Relaxed structures: P-3m1 HfS2(0001) on P63/mmc WSe2(0001)

7 cells of HfS2(0001) on 9 of WSe2(0001), with [41-50] along [11-20]; the film is strained by +3.1% and +3.1% in the plane and −1.9% along its normal. The learned potential PET-MAD placed the film on the substrate, for up to three pairs of terminations. DFT then relaxed up to 6 Å on each side of the interface, with the rest of the substrate held and the rest of the film rigid, and the same atoms of each slab alone.

The interface (28 Hf, 56 S, 72 Se and 36 W atoms), relaxed in r2SCAN+rVV10:
192
Lattice="9.8979 0 0 -4.949 8.5719 0 0 0 60.48" pbc="T T F"
Se 1.656 0.946 6.936
Se 4.955 0.946 6.936
Se 8.255 0.946 6.936
Se 0.006 3.803 6.936
Se 3.306 3.803 6.936
Se 6.605 3.803 6.936
Se -1.643 6.66 6.936
Se 1.656 6.66 6.936
Se 4.955 6.66 6.936
W 0.004 1.898 8.6
W 3.303 1.898 8.6
W 6.602 1.898 8.6
W -1.646 4.755 8.6
W 1.653 4.755 8.6
W 4.953 4.755 8.6
W -3.296 7.613 8.6
W 0.004 7.613 8.6
W 3.303 7.613 8.6
Se 1.654 0.945 10.26
Se 4.953 0.945 10.26
Se 8.252 0.945 10.26
Se 0.004 3.802 10.26
Se 3.303 3.802 10.26
Se 6.603 3.802 10.26
Se -1.646 6.66 10.26
Se 1.653 6.66 10.26
Se 4.953 6.66 10.26
Se 0 1.905 13.576
Se 3.299 1.905 13.576
Se 6.599 1.905 13.576
Se -1.65 4.762 13.576
Se 1.65 4.762 13.576
Se 4.949 4.762 13.576
Se -3.299 7.619 13.576
Se 0 7.619 13.576
Se 3.299 7.619 13.576
W 1.65 0.952 15.242
W 4.949 0.952 15.242
W 8.248 0.952 15.242
W 0 3.81 15.242
W 3.299 3.81 15.242
W 6.599 3.81 15.242
W -1.65 6.667 15.242
W 1.65 6.667 15.242
W 4.949 6.667 15.242
Se 0 1.905 16.909
Se 3.299 1.905 16.909
Se 6.599 1.905 16.909
Se -1.65 4.762 16.909
Se 1.65 4.762 16.909
Se 4.949 4.762 16.909
Se -3.299 7.619 16.909
Se 0 7.619 16.909
Se 3.299 7.619 16.909
Se 1.65 0.952 20.118
Se 4.949 0.952 20.118
Se 8.248 0.952 20.118
Se 0 3.81 20.118
Se 3.299 3.81 20.118
Se 6.599 3.81 20.118
Se -1.65 6.667 20.118
Se 1.65 6.667 20.118
Se 4.949 6.667 20.118
W 0 1.905 21.784
W 3.299 1.905 21.784
W 6.599 1.905 21.784
W -1.65 4.762 21.784
W 1.65 4.762 21.784
W 4.949 4.762 21.784
W -3.299 7.619 21.784
W 0 7.619 21.784
W 3.299 7.619 21.784
Se 1.65 0.952 23.45
Se 4.949 0.952 23.45
Se 8.248 0.952 23.45
Se 0 3.81 23.45
Se 3.299 3.81 23.45
Se 6.599 3.81 23.45
Se -1.65 6.667 23.45
Se 1.65 6.667 23.45
Se 4.949 6.667 23.45
Se 0.003 1.898 26.732
Se 3.296 1.907 26.732
Se 6.598 1.901 26.725
Se -1.644 4.759 26.732
Se 1.649 4.759 26.735
Se 4.949 4.763 26.732
Se -3.3 7.616 26.736
Se -0.005 7.615 26.733
Se 3.296 7.611 26.732
W 1.652 0.948 28.402
W 8.247 0.945 28.393
W 4.946 0.951 28.393
W 0.003 3.802 28.401
W 3.301 3.812 28.401
W 6.602 3.808 28.393
W -1.651 6.662 28.402
W 1.644 6.663 28.401
W 4.948 6.666 28.402
Se 6.598 1.902 30.047
Se -0.003 1.893 30.063
Se 3.302 1.909 30.064
Se -1.645 4.751 30.063
Se 1.649 4.758 30.073
Se 4.957 4.761 30.063
Se -3.3 7.616 30.071
Se -0.007 7.622 30.064
Se 3.29 7.615 30.064
S 0.264 3.113 33.447
S 3.798 4.33 33.448
S 0.977 6.783 33.446
S 3.095 0.653 33.452
S 6.629 1.884 33.471
S -2.57 5.56 33.452
S 4.513 8.012 33.451
Hf 5.215 0.249 34.844
Hf 8.752 1.475 34.843
Hf 2.386 2.701 34.833
Hf 5.921 3.926 34.845
Hf -0.44 5.15 34.833
Hf 3.093 6.372 34.833
Hf -3.269 7.598 34.841
S 0.974 1.07 36.227
S 4.501 2.292 36.226
S -1.852 3.522 36.226
S 1.679 4.742 36.222
S 5.211 5.966 36.227
S -1.147 7.188 36.227
S 2.389 8.409 36.226
S 3.094 0.655 39.244
S 6.629 1.88 39.244
S 0.266 3.104 39.244
S 3.801 4.329 39.244
S -2.562 5.553 39.244
S 0.973 6.778 39.244
S 4.508 8.003 39.244
Hf 5.215 0.248 40.628
Hf 8.75 1.473 40.628
Hf 2.387 2.697 40.628
Hf 5.922 3.922 40.628
Hf -0.441 5.146 40.628
Hf 3.094 6.371 40.628
Hf -3.269 7.596 40.628
S 0.972 1.065 42.013
S 4.507 2.289 42.013
S -1.856 3.514 42.013
S 1.679 4.738 42.013
S 5.214 5.963 42.013
S -1.149 7.187 42.013
S 2.386 8.412 42.013
S 3.094 0.655 45.015
S 6.629 1.88 45.015
S 0.266 3.104 45.015
S 3.801 4.329 45.015
S -2.562 5.553 45.015
S 0.973 6.778 45.015
S 4.508 8.003 45.015
Hf 5.215 0.248 46.399
Hf 8.75 1.473 46.399
Hf 2.387 2.697 46.399
Hf 5.922 3.922 46.399
Hf -0.441 5.146 46.399
Hf 3.094 6.371 46.399
Hf -3.269 7.596 46.399
S 0.972 1.065 47.783
S 4.507 2.289 47.783
S -1.856 3.514 47.783
S 1.679 4.738 47.783
S 5.214 5.963 47.783
S -1.149 7.187 47.783
S 2.386 8.412 47.783
S 3.099 0.653 50.793
S 6.634 1.877 50.793
S 0.271 3.102 50.793
S 3.806 4.326 50.793
S -2.557 5.551 50.793
S 0.978 6.776 50.793
S 4.513 8 50.793
Hf 5.225 0.241 52.175
Hf 8.76 1.466 52.175
Hf 2.397 2.69 52.175
Hf 5.932 3.915 52.175
Hf -0.431 5.139 52.175
Hf 3.104 6.364 52.175
Hf -3.259 7.589 52.175
S 0.979 1.064 53.557
S 4.514 2.289 53.557
S -1.849 3.513 53.557
S 1.686 4.738 53.557
S 5.221 5.962 53.557
S -1.142 7.187 53.557
S 2.393 8.411 53.557

The strained slab of P-3m1 HfS2(0001) alone (28 Hf and 56 S atoms), relaxed in r2SCAN+rVV10:
84
Lattice="9.8979 0 0 -4.949 8.5719 0 0 0 33.6" pbc="T T F"
S 3.103 0.645 6.763
S 6.638 1.87 6.763
S 0.275 3.094 6.764
S 3.81 4.319 6.765
S -2.553 5.544 6.763
S 0.982 6.768 6.764
S 4.516 7.992 6.764
Hf 5.223 0.233 8.146
Hf 8.76 1.46 8.146
Hf 2.396 2.683 8.148
Hf 5.93 3.906 8.146
Hf -0.432 5.133 8.146
Hf -3.26 7.581 8.146
Hf 3.104 6.358 8.15
S 0.981 1.055 9.528
S 4.517 2.28 9.528
S -1.847 3.504 9.528
S 1.688 4.728 9.529
S 5.224 5.953 9.529
S -1.14 7.177 9.528
S 2.395 8.402 9.528
S 3.1 0.653 12.524
S 6.635 1.878 12.524
S 0.272 3.102 12.524
S 3.807 4.327 12.524
S -2.556 5.551 12.524
S 0.979 6.776 12.524
S 4.514 8 12.524
Hf 5.221 0.246 13.908
Hf 8.756 1.471 13.908
Hf 2.393 2.695 13.908
Hf 5.928 3.92 13.908
Hf -0.435 5.144 13.908
Hf 3.1 6.369 13.908
Hf -3.263 7.593 13.908
S 0.978 1.062 15.293
S 4.513 2.287 15.293
S -1.85 3.511 15.293
S 1.685 4.736 15.293
S 5.22 5.96 15.293
S -1.143 7.185 15.293
S 2.392 8.41 15.293
S 3.1 0.653 18.295
S 6.635 1.878 18.295
S 0.272 3.102 18.295
S 3.807 4.327 18.295
S -2.556 5.551 18.295
S 0.979 6.776 18.295
S 4.514 8 18.295
Hf 5.221 0.246 19.679
Hf 8.756 1.471 19.679
Hf 2.393 2.695 19.679
Hf 5.928 3.92 19.679
Hf -0.435 5.144 19.679
Hf 3.1 6.369 19.679
Hf -3.263 7.593 19.679
S 0.978 1.062 21.064
S 4.513 2.287 21.064
S -1.85 3.511 21.064
S 1.685 4.736 21.064
S 5.22 5.96 21.064
S -1.143 7.185 21.064
S 2.392 8.41 21.064
S 3.105 0.65 24.073
S 6.64 1.875 24.073
S 0.277 3.1 24.073
S 3.812 4.324 24.073
S -2.551 5.549 24.073
S 0.984 6.773 24.073
S 4.519 7.998 24.073
Hf 5.231 0.239 25.455
Hf 8.766 1.464 25.455
Hf 2.403 2.688 25.455
Hf 5.938 3.913 25.455
Hf -0.425 5.137 25.455
Hf 3.11 6.362 25.455
Hf -3.253 7.586 25.455
S 0.985 1.062 26.837
S 4.52 2.286 26.837
S -1.843 3.511 26.837
S 1.692 4.735 26.837
S 5.227 5.96 26.837
S -1.136 7.185 26.837
S 2.399 8.409 26.837
